Relaxed structures from a DFT study of these cases:
- Sb in place of one Si atom in the top plane of the Si-terminated NiSi2(111) surface
- Sb in place of one Si atom 1.4 Å below the Si-terminated NiSi2(111) surface
- Sb in place of one Si atom 3.0 Å below the Si-terminated NiSi2(111) surface
- Sb in place of one Si atom 4.6 Å below the Si-terminated NiSi2(111) surface

They can include metastable forms, forms that only their symmetry keeps from distorting, and reference structures, such as a clean host or a free molecule. Many lattices were held, and may come from another functional. Learned potentials proposed many of the starting structures, and made any amorphous part.

A slab (16 Ni, 1 Sb and 31 Si atoms), relaxed in rev-vdW-DF2 with the first 16 atoms held:
48
Lattice="7.6835 0 0 -3.8417 6.6541 0 0 0 24.5" pbc="T T F"
Si 0 2.218 5.5
Si 3.842 2.218 5.5
Si -1.921 5.545 5.5
Si 1.921 5.545 5.5
Ni 1.921 1.109 6.284
Ni 5.763 1.109 6.284
Ni 0 4.436 6.284
Ni 3.842 4.436 6.284
Si 0 0 7.068
Si 3.842 0 7.068
Si -1.921 3.327 7.068
Si 1.921 3.327 7.068
Si 1.921 1.109 8.637
Si 5.763 1.109 8.637
Si 0 4.436 8.637
Si 3.842 4.436 8.637
Ni 0 0 9.412
Ni -1.919 3.328 9.422
Ni 1.919 3.328 9.422
Ni 0 6.652 9.422
Si 0 2.215 10.223
Si 3.842 2.218 10.223
Si -1.923 5.547 10.223
Si 1.923 5.547 10.223
Si -0.001 0 11.774
Si -1.919 3.329 11.787
Si 1.918 3.329 11.787
Si -0.001 6.652 11.787
Ni -0.001 2.208 12.576
Ni 3.841 2.218 12.567
Ni -1.931 5.551 12.576
Ni 1.929 5.551 12.576
Si 1.922 1.111 13.362
Si 5.76 1.111 13.363
Si -0.001 4.436 13.357
Si 3.841 4.434 13.363
Si 3.841 2.219 14.938
Si -0.001 2.215 14.967
Si -1.925 5.547 14.967
Si 1.923 5.547 14.967
Ni 1.943 1.123 15.663
Ni 5.739 1.123 15.663
Ni -0.001 4.437 15.674
Ni 3.841 4.41 15.663
Si -1.916 3.332 16.414
Si 1.913 3.332 16.414
Si -0.001 6.648 16.414
Sb -0.001 0.001 16.983

A slab (16 Ni, 1 Sb and 31 Si atoms), relaxed in rev-vdW-DF2 with the first 16 atoms held:
48
Lattice="7.6835 0 0 -3.8417 6.6541 0 0 0 24.5" pbc="T T F"
Si 0 2.218 5.5
Si 3.842 2.218 5.5
Si -1.921 5.545 5.5
Si 1.921 5.545 5.5
Ni 1.921 1.109 6.284
Ni 5.763 1.109 6.284
Ni 0 4.436 6.284
Ni 3.842 4.436 6.284
Si 0 0 7.068
Si 3.842 0 7.068
Si -1.921 3.327 7.068
Si 1.921 3.327 7.068
Si 1.921 1.109 8.637
Si 5.763 1.109 8.637
Si 0 4.436 8.637
Si 3.842 4.436 8.637
Ni 0.002 0.001 9.421
Ni 3.84 0.001 9.421
Ni -1.921 3.327 9.425
Ni 1.921 3.325 9.421
Si 0.003 2.216 10.231
Si 3.839 2.216 10.231
Si -1.921 5.548 10.231
Si 1.921 5.545 10.21
Si 0.002 0.001 11.784
Si 3.84 0.001 11.784
Si -1.921 3.327 11.771
Si 1.921 3.324 11.784
Ni 1.921 5.545 12.53
Ni 0.007 2.214 12.594
Ni 3.835 2.214 12.594
Ni -1.921 5.552 12.594
Si 1.921 1.109 13.362
Si 5.763 1.183 13.366
Si -0.064 4.398 13.366
Si 3.907 4.399 13.366
Si 0.002 2.217 14.999
Si 3.841 2.217 14.999
Si -1.92 5.546 14.999
Sb 1.921 5.544 15.041
Ni 1.922 1.109 15.665
Ni 5.763 1.21 15.797
Ni -0.087 4.385 15.797
Ni 3.93 4.385 15.796
Si 0.095 0.054 16.6
Si 3.749 0.054 16.601
Si 1.922 3.218 16.6
Si -1.92 3.327 16.563

A slab (16 Ni, 1 Sb and 31 Si atoms), relaxed in rev-vdW-DF2 with the first 16 atoms held:
48
Lattice="7.6835 0 0 -3.8417 6.6541 0 0 0 24.5" pbc="T T F"
Si 0 2.218 5.5
Si 3.842 2.218 5.5
Si -1.921 5.545 5.5
Si 1.921 5.545 5.5
Ni 1.921 1.109 6.284
Ni 5.763 1.109 6.284
Ni 0 4.436 6.284
Ni 3.842 4.436 6.284
Si 0 0 7.068
Si 3.842 0 7.068
Si -1.921 3.327 7.068
Si 1.921 3.327 7.068
Si 1.921 1.109 8.637
Si 5.763 1.109 8.637
Si 0 4.436 8.637
Si 3.842 4.436 8.637
Ni 0.013 0.007 9.418
Ni 3.829 0.007 9.419
Ni -1.921 3.327 9.418
Ni 1.921 3.313 9.416
Si -0.01 2.224 10.244
Si 3.851 2.224 10.245
Si -1.921 5.533 10.247
Si 1.921 5.545 10.179
Si 3.842 0 11.789
Si 7.682 -0.001 11.788
Si -1.921 3.327 11.814
Si 1.921 3.33 11.784
Ni 1.92 5.546 12.457
Ni -0.016 2.229 12.582
Ni 3.857 2.231 12.584
Ni -1.922 5.525 12.588
Si 1.92 1.11 13.29
Si 5.762 1.003 13.411
Si 0.094 4.491 13.414
Si 3.744 4.492 13.416
Si -0.059 2.258 14.916
Si 3.901 2.263 14.919
Si -1.924 5.463 14.924
Ni 1.923 1.1 15.585
Ni 5.764 1.127 15.736
Ni 0 4.43 15.745
Ni 3.834 4.436 15.751
Si 0.069 0.046 16.185
Si 3.779 0.04 16.169
Si 1.919 3.225 16.212
Si -1.924 3.334 16.53
Sb 1.921 5.542 17.535

A slab (16 Ni, 1 Sb and 31 Si atoms), relaxed in rev-vdW-DF2 with the first 16 atoms held:
48
Lattice="7.6835 0 0 -3.8417 6.6541 0 0 0 24.5" pbc="T T F"
Si 0 2.218 5.5
Si 3.842 2.218 5.5
Si -1.921 5.545 5.5
Si 1.921 5.545 5.5
Ni 1.921 1.109 6.284
Ni 5.763 1.109 6.284
Ni 0 4.436 6.284
Ni 3.842 4.436 6.284
Si 0 0 7.068
Si 3.842 0 7.068
Si -1.921 3.327 7.068
Si 1.921 3.327 7.068
Si 1.921 1.109 8.637
Si 5.763 1.109 8.637
Si 0 4.436 8.637
Si 3.842 4.436 8.637
Ni 0 0 9.411
Ni 3.842 0.001 9.427
Ni 1.922 3.326 9.427
Ni 5.762 3.326 9.427
Si 0 2.213 10.247
Si 3.842 2.218 10.243
Si -1.925 5.547 10.247
Si 1.925 5.547 10.247
Si 0 0 11.762
Si 3.842 0.065 11.769
Si 1.977 3.295 11.769
Si 5.707 3.295 11.769
Ni 0 2.121 12.602
Ni -2.005 5.593 12.602
Ni 2.005 5.594 12.602
Ni 3.842 2.218 12.655
Si 1.92 1.108 13.442
Si 5.765 1.108 13.442
Si 3.842 4.438 13.442
Sb 0 4.436 13.478
Si 3.842 2.218 15.031
Si 0.001 2.144 15.125
Si -1.984 5.582 15.125
Si 1.985 5.582 15.125
Ni 1.94 1.119 15.787
Ni 5.745 1.119 15.786
Ni 3.842 4.415 15.786
Ni 0.001 4.436 15.968
Si 3.842 0.018 16.535
Si 1.937 3.318 16.535
Si 5.748 3.318 16.535
Si 0.001 0 16.604

A slab (16 Ni, 1 Sb and 31 Si atoms), relaxed in rev-vdW-DF2 with the first 16 atoms held:
48
Lattice="7.6835 0 0 -3.8417 6.6541 0 0 0 24.5" pbc="T T F"
Si 0 2.218 5.5
Si 3.842 2.218 5.5
Si -1.921 5.545 5.5
Si 1.921 5.545 5.5
Ni 1.921 1.109 6.284
Ni 5.763 1.109 6.284
Ni 0 4.436 6.284
Ni 3.842 4.436 6.284
Si 0 0 7.068
Si 3.842 0 7.068
Si -1.921 3.327 7.068
Si 1.921 3.327 7.068
Si 1.921 1.109 8.637
Si 5.763 1.109 8.637
Si 0 4.436 8.637
Si 3.842 4.436 8.637
Ni 0 0 9.361
Ni 3.842 0.014 9.438
Ni 1.933 3.32 9.438
Ni 5.751 3.32 9.438
Si 0 2.298 10.231
Si -1.852 5.505 10.23
Si 1.852 5.505 10.23
Si 3.842 2.218 10.279
Si -1.918 3.328 11.839
Si 1.918 3.328 11.839
Si 0 6.651 11.839
Sb 0 0 11.852
Ni 3.842 2.218 12.653
Ni 0 2.318 12.728
Ni -1.834 5.495 12.727
Ni 1.834 5.494 12.727
Si 1.983 1.145 13.522
Si 5.701 1.144 13.522
Si 3.842 4.364 13.522
Si 0 4.436 13.551
Si 0 2.229 15.094
Si 3.841 2.218 15.092
Si -1.912 5.54 15.094
Si 1.911 5.54 15.094
Ni 1.923 1.111 15.819
Ni 5.76 1.111 15.819
Ni 3.841 4.433 15.819
Ni -0.001 4.436 15.869
Si 0 0 16.527
Si 3.841 0.002 16.558
Si 1.922 3.327 16.558
Si 5.761 3.327 16.558
